Relaxed structures from a DFT study of an adlayer of SiCl on Pt(111)

They can include metastable forms and reference structures, such as a clean host or a free molecule. Learned potentials proposed many of the starting structures, and made any amorphous part.

A slab (ClPt76Si), relaxed in rev-vdW-DF2 with the first 38 atoms held:
78
Lattice="12.1874 0 0 -6.0937 10.5546 0 0 0 25" pbc="T T F"
Pt 0 0 6
Pt 4.811 0.555 6
Pt 9.622 1.111 6
Pt 2.245 1.667 6
Pt 7.056 2.222 6
Pt -0.321 2.777 6
Pt 4.49 3.333 6
Pt 9.301 3.889 6
Pt 1.924 4.444 6
Pt 6.735 5 6
Pt -0.641 5.555 6
Pt 4.169 6.111 6
Pt -3.207 6.666 6
Pt 1.604 7.222 6
Pt 6.414 7.777 6
Pt -0.962 8.333 6
Pt 3.849 8.888 6
Pt -3.528 9.444 6
Pt 1.283 9.999 6
Pt 3.207 0.37 8.283
Pt 8.018 0.926 8.283
Pt 0.641 1.481 8.283
Pt 5.452 2.037 8.283
Pt 10.263 2.592 8.283
Pt 2.886 3.148 8.283
Pt 7.697 3.703 8.283
Pt 0.321 4.259 8.283
Pt 5.132 4.814 8.283
Pt -2.245 5.37 8.283
Pt 2.566 5.925 8.283
Pt 7.377 6.481 8.283
Pt 0 7.036 8.283
Pt 4.811 7.592 8.283
Pt -2.566 8.147 8.283
Pt 2.245 8.703 8.283
Pt -5.132 9.258 8.283
Pt -0.321 9.814 8.283
Pt 4.49 10.369 8.283
Pt 1.609 0.188 10.538
Pt 11.222 1.295 10.537
Pt 1.287 2.961 10.542
Pt -1.288 4.071 10.537
Pt 0.968 5.734 10.535
Pt -1.605 6.849 10.537
Pt 3.214 7.397 10.537
Pt -4.168 7.959 10.543
Pt 0.647 8.518 10.537
Pt 5.456 9.068 10.537
Pt -1.917 9.634 10.538
Pt 2.888 10.183 10.542
Pt 6.422 0.752 10.56
Pt 3.86 1.86 10.56
Pt 8.65 2.407 10.56
Pt 6.098 3.517 10.587
Pt 3.54 4.617 10.561
Pt 8.33 5.18 10.559
Pt 5.78 6.282 10.559
Pt 0.006 0.009 12.832
Pt 4.808 0.527 12.834
Pt 9.658 1.103 12.843
Pt 2.228 1.657 12.842
Pt -0.312 2.78 12.835
Pt 9.342 3.898 12.835
Pt 1.901 4.462 12.844
Pt -0.633 5.568 12.834
Pt 4.154 6.145 12.836
Pt -3.175 6.691 12.841
Pt 1.606 7.219 12.837
Pt 6.414 7.818 12.843
Pt -0.945 8.331 12.832
Pt 3.856 8.896 12.835
Pt -3.523 9.452 12.832
Pt 1.297 9.97 12.842
Pt 7.124 2.143 12.928
Pt 4.4 3.325 12.927
Pt 6.783 5.105 12.923
Si 6.107 3.529 14.446
Cl 6.11 3.532 16.478

A slab (ClPt76Si), relaxed in rev-vdW-DF2 with the first 38 atoms held:
78
Lattice="12.1874 0 0 -6.0937 10.5546 0 0 0 25" pbc="T T F"
Pt 0 0 6
Pt 4.811 0.555 6
Pt 9.622 1.111 6
Pt 2.245 1.667 6
Pt 7.056 2.222 6
Pt -0.321 2.777 6
Pt 4.49 3.333 6
Pt 9.301 3.889 6
Pt 1.924 4.444 6
Pt 6.735 5 6
Pt -0.641 5.555 6
Pt 4.169 6.111 6
Pt -3.207 6.666 6
Pt 1.604 7.222 6
Pt 6.414 7.777 6
Pt -0.962 8.333 6
Pt 3.849 8.888 6
Pt -3.528 9.444 6
Pt 1.283 9.999 6
Pt 3.207 0.37 8.283
Pt 8.018 0.926 8.283
Pt 0.641 1.481 8.283
Pt 5.452 2.037 8.283
Pt 10.263 2.592 8.283
Pt 2.886 3.148 8.283
Pt 7.697 3.703 8.283
Pt 0.321 4.259 8.283
Pt 5.132 4.814 8.283
Pt -2.245 5.37 8.283
Pt 2.566 5.925 8.283
Pt 7.377 6.481 8.283
Pt 0 7.036 8.283
Pt 4.811 7.592 8.283
Pt -2.566 8.147 8.283
Pt 2.245 8.703 8.283
Pt -5.132 9.258 8.283
Pt -0.321 9.814 8.283
Pt 4.49 10.369 8.283
Pt 1.606 0.173 10.543
Pt 6.417 0.742 10.537
Pt 11.229 1.283 10.538
Pt 3.854 1.853 10.54
Pt 8.663 2.406 10.542
Pt 1.283 2.958 10.536
Pt -1.288 4.071 10.542
Pt 3.535 4.628 10.543
Pt 0.957 5.735 10.537
Pt 3.214 7.398 10.542
Pt 0.636 8.51 10.534
Pt -1.929 9.622 10.543
Pt 2.893 10.174 10.535
Pt 6.107 3.534 10.561
Pt 8.334 5.189 10.582
Pt 5.789 6.292 10.582
Pt -1.623 6.844 10.559
Pt -4.173 7.945 10.581
Pt 5.466 9.049 10.558
Pt -0.004 0.025 12.841
Pt 4.819 0.553 12.833
Pt 9.626 1.107 12.837
Pt 2.244 1.675 12.832
Pt 7.062 2.195 12.837
Pt -0.31 2.782 12.834
Pt 4.482 3.318 12.839
Pt 9.33 3.856 12.841
Pt 1.928 4.439 12.831
Pt -0.611 5.549 12.84
Pt 4.141 6.108 12.84
Pt 1.609 7.227 12.833
Pt -0.934 8.341 12.84
Pt 3.832 8.903 12.841
Pt -3.51 9.478 12.84
Pt 1.289 9.996 12.829
Pt 6.703 4.903 12.959
Pt -3.1 6.678 12.951
Pt 6.357 7.864 12.953
Si 7.383 6.488 14.474
Cl 7.383 6.489 16.507

A slab (Cl4Pt76Si4), relaxed in rev-vdW-DF2 with the first 38 atoms held:
84
Lattice="12.1874 0 0 -6.0937 10.5546 0 0 0 25" pbc="T T F"
Pt 0 0 6
Pt 4.811 0.555 6
Pt 9.622 1.111 6
Pt 2.245 1.667 6
Pt 7.056 2.222 6
Pt -0.321 2.777 6
Pt 4.49 3.333 6
Pt 9.301 3.889 6
Pt 1.924 4.444 6
Pt 6.735 5 6
Pt -0.641 5.555 6
Pt 4.169 6.111 6
Pt -3.207 6.666 6
Pt 1.604 7.222 6
Pt 6.414 7.777 6
Pt -0.962 8.333 6
Pt 3.849 8.888 6
Pt -3.528 9.444 6
Pt 1.283 9.999 6
Pt 3.207 0.37 8.283
Pt 8.018 0.926 8.283
Pt 0.641 1.481 8.283
Pt 5.452 2.037 8.283
Pt 10.263 2.592 8.283
Pt 2.886 3.148 8.283
Pt 7.697 3.703 8.283
Pt 0.321 4.259 8.283
Pt 5.132 4.814 8.283
Pt -2.245 5.37 8.283
Pt 2.566 5.925 8.283
Pt 7.377 6.481 8.283
Pt 0 7.036 8.283
Pt 4.811 7.592 8.283
Pt -2.566 8.147 8.283
Pt 2.245 8.703 8.283
Pt -5.132 9.258 8.283
Pt -0.321 9.814 8.283
Pt 4.49 10.369 8.283
Pt 11.196 1.26 10.517
Pt 8.628 2.428 10.514
Pt 6.072 3.581 10.531
Pt -1.257 4.054 10.538
Pt 8.372 5.218 10.52
Pt 5.825 6.365 10.544
Pt -1.538 6.832 10.54
Pt 3.196 7.406 10.541
Pt 2.807 10.202 10.549
Pt 1.612 0.16 10.602
Pt 6.344 0.773 10.59
Pt 3.819 1.881 10.599
Pt 1.308 2.909 10.617
Pt 3.507 4.653 10.594
Pt 0.988 5.678 10.593
Pt -4.101 8.018 10.591
Pt 0.67 8.509 10.575
Pt 5.444 9.06 10.571
Pt -1.887 9.646 10.596
Pt 7.041 2.413 12.817
Pt -0.473 2.65 12.803
Pt 9.287 3.884 12.842
Pt 4.433 6.424 12.836
Pt -3.042 6.62 12.826
Pt 3.56 8.965 12.833
Pt 9.401 1.157 12.855
Pt 4.675 3.774 12.907
Pt 6.898 5.195 12.861
Pt 1.81 6.976 12.93
Pt -0.669 7.999 12.879
Pt 5.688 10.51 12.883
Pt -0.653 5.33 12.977
Pt 6.675 7.917 13.009
Pt 1.091 10.145 12.99
Pt 4.701 1.035 13.064
Pt 1.931 1.296 13.11
Pt 1.961 4.104 13.109
Pt -3.015 9.336 13.099
Si -0.882 9.745 14.344
Si 3.37 2.589 14.393
Si -4.883 9.815 14.36
Si 0.98 5.599 14.558
Cl 3.487 2.631 16.436
Cl -0.821 9.612 16.385
Cl -5.011 9.828 16.402
Cl 0.909 5.735 16.586

A slab (Cl4Pt76Si4), relaxed in rev-vdW-DF2 with the first 38 atoms held:
84
Lattice="12.1874 0 0 -6.0937 10.5546 0 0 0 25" pbc="T T F"
Pt 0 0 6
Pt 4.811 0.555 6
Pt 9.622 1.111 6
Pt 2.245 1.667 6
Pt 7.056 2.222 6
Pt -0.321 2.777 6
Pt 4.49 3.333 6
Pt 9.301 3.889 6
Pt 1.924 4.444 6
Pt 6.735 5 6
Pt -0.641 5.555 6
Pt 4.169 6.111 6
Pt -3.207 6.666 6
Pt 1.604 7.222 6
Pt 6.414 7.777 6
Pt -0.962 8.333 6
Pt 3.849 8.888 6
Pt -3.528 9.444 6
Pt 1.283 9.999 6
Pt 3.207 0.37 8.283
Pt 8.018 0.926 8.283
Pt 0.641 1.481 8.283
Pt 5.452 2.037 8.283
Pt 10.263 2.592 8.283
Pt 2.886 3.148 8.283
Pt 7.697 3.703 8.283
Pt 0.321 4.259 8.283
Pt 5.132 4.814 8.283
Pt -2.245 5.37 8.283
Pt 2.566 5.925 8.283
Pt 7.377 6.481 8.283
Pt 0 7.036 8.283
Pt 4.811 7.592 8.283
Pt -2.566 8.147 8.283
Pt 2.245 8.703 8.283
Pt -5.132 9.258 8.283
Pt -0.321 9.814 8.283
Pt 4.49 10.369 8.283
Pt 1.605 0.164 10.541
Pt 11.198 1.284 10.543
Pt 1.277 2.94 10.521
Pt -1.304 4.063 10.543
Pt 3.543 4.594 10.546
Pt 0.966 5.729 10.518
Pt 3.213 7.4 10.54
Pt 5.434 9.059 10.549
Pt 6.405 0.738 10.612
Pt 3.874 1.825 10.59
Pt 8.642 2.403 10.588
Pt 6.104 3.501 10.583
Pt 8.339 5.184 10.579
Pt 5.783 6.266 10.55
Pt -1.614 6.856 10.562
Pt -4.161 7.952 10.562
Pt 0.636 8.523 10.563
Pt -1.914 9.638 10.604
Pt 2.871 10.181 10.564
Pt 12.162 0.012 12.831
Pt 2.191 1.672 12.822
Pt -0.287 2.767 12.845
Pt 1.916 4.417 12.834
Pt -0.583 5.493 12.82
Pt 4.145 6.093 12.843
Pt 1.638 7.142 12.834
Pt 6.368 7.759 12.828
Pt 9.68 1.157 12.927
Pt 4.401 3.385 12.936
Pt 9.389 3.857 12.935
Pt 6.661 5.007 12.934
Pt -0.857 8.187 12.906
Pt 3.886 8.798 12.934
Pt -3.688 9.441 12.903
Pt 1.25 9.951 12.911
Pt 7.138 2.236 12.96
Pt -3.176 6.733 12.954
Pt 4.758 0.485 13.091
Si 5.479 2.155 14.522
Si 8.339 5.175 14.486
Si -2.06 9.295 14.485
Si 2.902 10.174 14.48
Cl 8.329 5.161 16.526
Cl -2.109 9.158 16.519
Cl 2.86 10.202 16.519
Cl 5.532 2.236 16.559

A slab (Cl4Pt76Si4), relaxed in rev-vdW-DF2 with the first 38 atoms held:
84
Lattice="12.1874 0 0 -6.0937 10.5546 0 0 0 25" pbc="T T F"
Pt 0 0 6
Pt 4.811 0.555 6
Pt 9.622 1.111 6
Pt 2.245 1.667 6
Pt 7.056 2.222 6
Pt -0.321 2.777 6
Pt 4.49 3.333 6
Pt 9.301 3.889 6
Pt 1.924 4.444 6
Pt 6.735 5 6
Pt -0.641 5.555 6
Pt 4.169 6.111 6
Pt -3.207 6.666 6
Pt 1.604 7.222 6
Pt 6.414 7.777 6
Pt -0.962 8.333 6
Pt 3.849 8.888 6
Pt -3.528 9.444 6
Pt 1.283 9.999 6
Pt 3.207 0.37 8.283
Pt 8.018 0.926 8.283
Pt 0.641 1.481 8.283
Pt 5.452 2.037 8.283
Pt 10.263 2.592 8.283
Pt 2.886 3.148 8.283
Pt 7.697 3.703 8.283
Pt 0.321 4.259 8.283
Pt 5.132 4.814 8.283
Pt -2.245 5.37 8.283
Pt 2.566 5.925 8.283
Pt 7.377 6.481 8.283
Pt 0 7.036 8.283
Pt 4.811 7.592 8.283
Pt -2.566 8.147 8.283
Pt 2.245 8.703 8.283
Pt -5.132 9.258 8.283
Pt -0.321 9.814 8.283
Pt 4.49 10.369 8.283
Pt 1.599 0.145 10.528
Pt 11.239 1.265 10.516
Pt 8.691 2.429 10.517
Pt -1.209 4.084 10.542
Pt 8.378 5.184 10.521
Pt -4.198 7.901 10.537
Pt 0.611 8.562 10.535
Pt 5.427 9.012 10.54
Pt 2.846 10.19 10.536
Pt 6.386 0.782 10.591
Pt 3.865 1.87 10.648
Pt 1.343 2.926 10.57
Pt 6.096 3.546 10.585
Pt 3.541 4.605 10.621
Pt 1.02 5.716 10.615
Pt 5.733 6.253 10.62
Pt -1.534 6.86 10.555
Pt 3.17 7.381 10.57
Pt -1.944 9.674 10.58
Pt 9.679 1.13 12.833
Pt 7.233 2.34 12.821
Pt -0.274 2.647 12.807
Pt -2.992 6.616 12.81
Pt 3.764 8.952 12.814
Pt -3.693 9.234 12.804
Pt 5.997 10.413 12.834
Pt 9.53 3.862 12.852
Pt 7.139 5.006 12.935
Pt 1.437 7.549 12.899
Pt -1.087 8.453 12.899
Pt 2.098 1.304 12.951
Pt -0.451 5.47 12.952
Pt 6.245 7.668 12.956
Pt 1.348 10.215 12.964
Pt 4.816 0.871 13.091
Pt 4.828 3.722 13.131
Pt 2.101 3.992 13.08
Pt 3.717 6.199 13.075
Si 1.465 5.784 14.347
Si 3.477 2.388 14.427
Si 5.572 5.863 14.37
Si -0.313 9.881 14.509
Cl 1.429 5.862 16.389
Cl 5.621 5.889 16.412
Cl 3.414 2.387 16.47
Cl -0.247 9.694 16.534

A slab (Cl4Pt76Si4), relaxed in rev-vdW-DF2 with the first 38 atoms held:
84
Lattice="12.1874 0 0 -6.0937 10.5546 0 0 0 25" pbc="T T F"
Pt 0 0 6
Pt 4.811 0.555 6
Pt 9.622 1.111 6
Pt 2.245 1.667 6
Pt 7.056 2.222 6
Pt -0.321 2.777 6
Pt 4.49 3.333 6
Pt 9.301 3.889 6
Pt 1.924 4.444 6
Pt 6.735 5 6
Pt -0.641 5.555 6
Pt 4.169 6.111 6
Pt -3.207 6.666 6
Pt 1.604 7.222 6
Pt 6.414 7.777 6
Pt -0.962 8.333 6
Pt 3.849 8.888 6
Pt -3.528 9.444 6
Pt 1.283 9.999 6
Pt 3.207 0.37 8.283
Pt 8.018 0.926 8.283
Pt 0.641 1.481 8.283
Pt 5.452 2.037 8.283
Pt 10.263 2.592 8.283
Pt 2.886 3.148 8.283
Pt 7.697 3.703 8.283
Pt 0.321 4.259 8.283
Pt 5.132 4.814 8.283
Pt -2.245 5.37 8.283
Pt 2.566 5.925 8.283
Pt 7.377 6.481 8.283
Pt 0 7.036 8.283
Pt 4.811 7.592 8.283
Pt -2.566 8.147 8.283
Pt 2.245 8.703 8.283
Pt -5.132 9.258 8.283
Pt -0.321 9.814 8.283
Pt 4.49 10.369 8.283
Pt 1.566 0.176 10.547
Pt 11.237 1.31 10.537
Pt 3.869 1.803 10.517
Pt 1.321 2.973 10.517
Pt 3.598 4.613 10.523
Pt 8.338 5.172 10.516
Pt -1.977 9.58 10.529
Pt 6.437 0.647 10.588
Pt 8.669 2.406 10.557
Pt 6.135 3.433 10.552
Pt -1.219 4.117 10.551
Pt 1.028 5.779 10.593
Pt 5.8 6.31 10.599
Pt -1.614 6.819 10.556
Pt 3.251 7.423 10.597
Pt -4.245 7.972 10.583
Pt 0.644 8.472 10.6
Pt 5.401 9.086 10.638
Pt 2.87 10.185 10.613
Pt 4.723 0.429 12.817
Pt 2.291 1.678 12.827
Pt 9.496 4.099 12.825
Pt 2.098 4.35 12.811
Pt 6.884 4.697 12.835
Pt -3.438 6.645 12.818
Pt -1.323 8.252 12.839
Pt -0.019 0.217 12.944
Pt 9.792 1.48 12.851
Pt -0.164 2.946 12.862
Pt 4.612 3.081 12.866
Pt 4.432 5.703 12.9
Pt -3.643 9.474 12.938
Pt 7.08 1.962 12.998
Pt -0.436 5.638 12.999
Pt 2.072 7.069 13.061
Pt 6.218 7.742 13.142
Pt 3.732 9.306 13.109
Pt 0.993 9.614 13.109
Si 8.416 0.446 14.36
Si 4.09 7.416 14.385
Si 0.233 7.54 14.358
Si -5.238 9.412 14.563
Cl 8.526 0.561 16.4
Cl 4.045 7.268 16.425
Cl 0.089 7.569 16.396
Cl -5.163 9.555 16.589

A slab (Cl6Pt76Si6), relaxed in rev-vdW-DF2 with the first 38 atoms held:
88
Lattice="12.1874 0 0 -6.0937 10.5546 0 0 0 25" pbc="T T F"
Pt 0 0 6
Pt 4.811 0.555 6
Pt 9.622 1.111 6
Pt 2.245 1.667 6
Pt 7.056 2.222 6
Pt -0.321 2.777 6
Pt 4.49 3.333 6
Pt 9.301 3.889 6
Pt 1.924 4.444 6
Pt 6.735 5 6
Pt -0.641 5.555 6
Pt 4.169 6.111 6
Pt -3.207 6.666 6
Pt 1.604 7.222 6
Pt 6.414 7.777 6
Pt -0.962 8.333 6
Pt 3.849 8.888 6
Pt -3.528 9.444 6
Pt 1.283 9.999 6
Pt 3.207 0.37 8.283
Pt 8.018 0.926 8.283
Pt 0.641 1.481 8.283
Pt 5.452 2.037 8.283
Pt 10.263 2.592 8.283
Pt 2.886 3.148 8.283
Pt 7.697 3.703 8.283
Pt 0.321 4.259 8.283
Pt 5.132 4.814 8.283
Pt -2.245 5.37 8.283
Pt 2.566 5.925 8.283
Pt 7.377 6.481 8.283
Pt 0 7.036 8.283
Pt 4.811 7.592 8.283
Pt -2.566 8.147 8.283
Pt 2.245 8.703 8.283
Pt -5.132 9.258 8.283
Pt -0.321 9.814 8.283
Pt 4.49 10.369 8.283
Pt 11.188 1.238 10.525
Pt 8.637 2.393 10.511
Pt 6.055 3.582 10.53
Pt -1.25 4.06 10.523
Pt 8.345 5.199 10.508
Pt -1.534 6.826 10.517
Pt 3.18 7.402 10.549
Pt 1.601 0.157 10.598
Pt 6.355 0.752 10.588
Pt 3.817 1.878 10.592
Pt 1.304 2.917 10.626
Pt 3.502 4.643 10.552
Pt 5.766 6.346 10.618
Pt -4.126 8.004 10.577
Pt 0.686 8.506 10.581
Pt 5.451 9.045 10.579
Pt -1.892 9.634 10.603
Pt 1.013 5.717 10.684
Pt 2.845 10.144 10.661
Pt 6.994 2.466 12.78
Pt -0.519 2.627 12.788
Pt 9.279 3.898 12.812
Pt -3.024 6.595 12.783
Pt -0.69 7.974 12.827
Pt 9.385 1.213 12.922
Pt 6.887 5.179 12.886
Pt 3.09 5.991 12.885
Pt 4.124 8.431 12.932
Pt 4.603 3.785 12.954
Pt -0.606 5.318 12.954
Pt 6.758 7.925 13.034
Pt 0.968 10.307 13.038
Pt 5.651 10.536 12.988
Pt 4.635 1.056 13.089
Pt 1.908 1.191 13.134
Pt -2.996 9.314 13.132
Pt 1.756 3.845 13.333
Si 5.148 6.352 13.949
Pt 1.689 7.924 13.869
Si 2.988 9.941 14.34
Si -0.948 9.706 14.365
Si -4.871 9.804 14.422
Si 3.359 2.511 14.47
Si 1.075 5.766 14.522
Cl 5.071 6.283 16.009
Cl -0.929 9.576 16.404
Cl 3.277 10.216 16.352
Cl 3.534 2.525 16.503
Cl 0.833 5.533 16.55
Cl -4.973 9.805 16.46

A slab (Cl6Pt76Si6), relaxed in rev-vdW-DF2 with the first 38 atoms held:
88
Lattice="12.1874 0 0 -6.0937 10.5546 0 0 0 25" pbc="T T F"
Pt 0 0 6
Pt 4.811 0.555 6
Pt 9.622 1.111 6
Pt 2.245 1.667 6
Pt 7.056 2.222 6
Pt -0.321 2.777 6
Pt 4.49 3.333 6
Pt 9.301 3.889 6
Pt 1.924 4.444 6
Pt 6.735 5 6
Pt -0.641 5.555 6
Pt 4.169 6.111 6
Pt -3.207 6.666 6
Pt 1.604 7.222 6
Pt 6.414 7.777 6
Pt -0.962 8.333 6
Pt 3.849 8.888 6
Pt -3.528 9.444 6
Pt 1.283 9.999 6
Pt 3.207 0.37 8.283
Pt 8.018 0.926 8.283
Pt 0.641 1.481 8.283
Pt 5.452 2.037 8.283
Pt 10.263 2.592 8.283
Pt 2.886 3.148 8.283
Pt 7.697 3.703 8.283
Pt 0.321 4.259 8.283
Pt 5.132 4.814 8.283
Pt -2.245 5.37 8.283
Pt 2.566 5.925 8.283
Pt 7.377 6.481 8.283
Pt 0 7.036 8.283
Pt 4.811 7.592 8.283
Pt -2.566 8.147 8.283
Pt 2.245 8.703 8.283
Pt -5.132 9.258 8.283
Pt -0.321 9.814 8.283
Pt 4.49 10.369 8.283
Pt 8.703 2.39 10.515
Pt 6.123 3.478 10.484
Pt -1.237 4.11 10.538
Pt 3.525 4.579 10.536
Pt 8.344 5.214 10.483
Pt 0.966 5.703 10.531
Pt 5.737 6.322 10.537
Pt 1.615 0.182 10.608
Pt 6.441 0.683 10.603
Pt 11.237 1.305 10.579
Pt 3.876 1.777 10.581
Pt 1.3 2.897 10.577
Pt -1.604 6.925 10.556
Pt 3.191 7.414 10.64
Pt -4.231 8.014 10.571
Pt 5.431 9.108 10.615
Pt -1.941 9.644 10.608
Pt 0.643 8.503 10.674
Pt 2.863 10.153 10.698
Pt 7.28 2.389 12.837
Pt 4.766 3.139 12.801
Pt 9.318 4.07 12.787
Pt 6.773 4.962 12.776
Pt -3.389 6.686 12.791
Pt 9.746 1.381 12.931
Pt 2.207 3.959 12.918
Pt -0.854 5.777 12.947
Pt 4.265 5.762 12.907
Pt 1.721 6.529 12.933
Pt 0.253 0.655 13
Pt -0.396 3.219 13.009
Pt 6.195 7.523 13.045
Pt -1.285 8.492 13.021
Pt -3.943 9.267 13.14
Pt 4.164 9.342 13.084
Pt 2.917 1.281 13.184
Pt 5.573 0.501 13.282
Pt 1.409 9.146 13.364
Si 3.416 7.503 14.225
Si 7.912 0.673 14.29
Si 1.256 2.382 14.4
Si 0.127 7.327 14.443
Si 6.19 9.392 14.412
Si -2.246 10.101 14.527
Cl 8.075 0.939 16.32
Cl 3.534 7.272 16.259
Cl 1.257 2.503 16.439
Cl 6.215 9.514 16.448
Cl -0.01 7.1 16.465
Cl -2.286 10.023 16.567

A slab (Cl6Pt76Si6), relaxed in rev-vdW-DF2 with the first 38 atoms held:
88
Lattice="12.1874 0 0 -6.0937 10.5546 0 0 0 25" pbc="T T F"
Pt 0 0 6
Pt 4.811 0.555 6
Pt 9.622 1.111 6
Pt 2.245 1.667 6
Pt 7.056 2.222 6
Pt -0.321 2.777 6
Pt 4.49 3.333 6
Pt 9.301 3.889 6
Pt 1.924 4.444 6
Pt 6.735 5 6
Pt -0.641 5.555 6
Pt 4.169 6.111 6
Pt -3.207 6.666 6
Pt 1.604 7.222 6
Pt 6.414 7.777 6
Pt -0.962 8.333 6
Pt 3.849 8.888 6
Pt -3.528 9.444 6
Pt 1.283 9.999 6
Pt 3.207 0.37 8.283
Pt 8.018 0.926 8.283
Pt 0.641 1.481 8.283
Pt 5.452 2.037 8.283
Pt 10.263 2.592 8.283
Pt 2.886 3.148 8.283
Pt 7.697 3.703 8.283
Pt 0.321 4.259 8.283
Pt 5.132 4.814 8.283
Pt -2.245 5.37 8.283
Pt 2.566 5.925 8.283
Pt 7.377 6.481 8.283
Pt 0 7.036 8.283
Pt 4.811 7.592 8.283
Pt -2.566 8.147 8.283
Pt 2.245 8.703 8.283
Pt -5.132 9.258 8.283
Pt -0.321 9.814 8.283
Pt 4.49 10.369 8.283
Pt 1.603 0.226 10.507
Pt 6.428 0.738 10.53
Pt 3.841 1.885 10.528
Pt 6.142 3.524 10.547
Pt -1.304 4.032 10.531
Pt -1.936 9.638 10.514
Pt 11.203 1.284 10.568
Pt 8.674 2.342 10.577
Pt 1.284 3.006 10.595
Pt 3.523 4.658 10.572
Pt 8.356 5.191 10.585
Pt 0.969 5.745 10.599
Pt 5.802 6.314 10.565
Pt -1.638 6.852 10.588
Pt 3.189 7.388 10.614
Pt -4.199 7.949 10.617
Pt 0.624 8.473 10.584
Pt 5.439 9.061 10.609
Pt 2.912 10.127 10.622
Pt 0.146 0.168 12.806
Pt 4.795 0.66 12.828
Pt 4.587 3.321 12.793
Pt -0.697 5.384 12.774
Pt -3.569 9.559 12.772
Pt 1.167 9.991 12.805
Pt 2.355 1.751 12.947
Pt -0.359 2.76 12.926
Pt 9.321 3.806 12.861
Pt 6.84 4.87 12.937
Pt 4.417 5.992 12.874
Pt -1.136 8.603 12.925
Pt 7.042 2.133 12.962
Pt 9.692 0.818 13.119
Pt 2.039 4.649 13.107
Pt -3.162 6.723 13.078
Pt 6.248 8.035 13.1
Pt 3.469 8.558 13.127
Pt 1.097 7.252 13.236
Si -1.149 6.89 14.438
Si 4.964 9.723 14.408
Si 8.717 2.345 14.517
Si 1.268 3.012 14.515
Si 7.202 6.501 14.496
Si 2.887 6.56 14.466
Cl 5.133 9.854 16.445
Cl 8.71 2.524 16.549
Cl 7.134 6.35 16.533
Cl 3.058 6.479 16.504
Cl -1.116 6.748 16.477
Cl 1.151 2.937 16.55

A slab (Cl8Pt76Si8), relaxed in rev-vdW-DF2 with the first 38 atoms held:
92
Lattice="12.1874 0 0 -6.0937 10.5546 0 0 0 25" pbc="T T F"
Pt 0 0 6
Pt 4.811 0.555 6
Pt 9.622 1.111 6
Pt 2.245 1.667 6
Pt 7.056 2.222 6
Pt -0.321 2.777 6
Pt 4.49 3.333 6
Pt 9.301 3.889 6
Pt 1.924 4.444 6
Pt 6.735 5 6
Pt -0.641 5.555 6
Pt 4.169 6.111 6
Pt -3.207 6.666 6
Pt 1.604 7.222 6
Pt 6.414 7.777 6
Pt -0.962 8.333 6
Pt 3.849 8.888 6
Pt -3.528 9.444 6
Pt 1.283 9.999 6
Pt 3.207 0.37 8.283
Pt 8.018 0.926 8.283
Pt 0.641 1.481 8.283
Pt 5.452 2.037 8.283
Pt 10.263 2.592 8.283
Pt 2.886 3.148 8.283
Pt 7.697 3.703 8.283
Pt 0.321 4.259 8.283
Pt 5.132 4.814 8.283
Pt -2.245 5.37 8.283
Pt 2.566 5.925 8.283
Pt 7.377 6.481 8.283
Pt 0 7.036 8.283
Pt 4.811 7.592 8.283
Pt -2.566 8.147 8.283
Pt 2.245 8.703 8.283
Pt -5.132 9.258 8.283
Pt -0.321 9.814 8.283
Pt 4.49 10.369 8.283
Pt 3.878 1.859 10.513
Pt 0.956 5.708 10.515
Pt 5.749 6.313 10.514
Pt 1.587 0.175 10.586
Pt 6.436 0.755 10.6
Pt 11.253 1.279 10.61
Pt 8.663 2.438 10.617
Pt 1.257 2.983 10.561
Pt 6.091 3.481 10.565
Pt -1.276 4.051 10.606
Pt 8.36 5.172 10.587
Pt -1.636 6.873 10.561
Pt 3.238 7.418 10.559
Pt -4.133 7.977 10.556
Pt 0.64 8.538 10.585
Pt 5.429 9.082 10.607
Pt -1.929 9.586 10.564
Pt 2.861 10.168 10.617
Pt 3.533 4.626 10.723
Pt 2.367 1.813 12.71
Pt 6.564 5.028 12.713
Pt 1.674 7.053 12.71
Pt 4.653 0.459 12.782
Pt 9.635 1.109 12.805
Pt -0.643 5.757 12.79
Pt 6.587 7.684 12.776
Pt 4.672 3.169 13.121
Pt 1.688 4.377 13.117
Pt 4.229 6.338 13.118
Pt -3.245 6.429 13.068
Pt -0.73 8.421 13.068
Pt -3.706 9.597 13.065
Pt 9.837 3.771 13.182
Pt 5.739 10.155 13.2
Pt 1.131 10.512 13.177
Pt -0.148 2.255 13.302
Pt 7.434 2.622 13.288
Pt 3.328 9.003 13.286
Si 1.311 0.668 14.433
Si 8.084 4.671 14.429
Si -2.56 8.146 14.44
Si 1.224 8.547 14.428
Si 5.81 1.5 14.475
Si -0.318 4.229 14.48
Si 3.523 4.624 14.472
Si 5.107 8.15 14.477
Cl 1.581 0.831 16.455
Cl 5.603 1.323 16.501
Cl -0.361 4.495 16.506
Cl 3.523 4.621 16.517
Cl 7.819 4.813 16.453
Cl 5.365 8.05 16.503
Cl -2.56 8.146 16.487
Cl 1.235 8.243 16.451
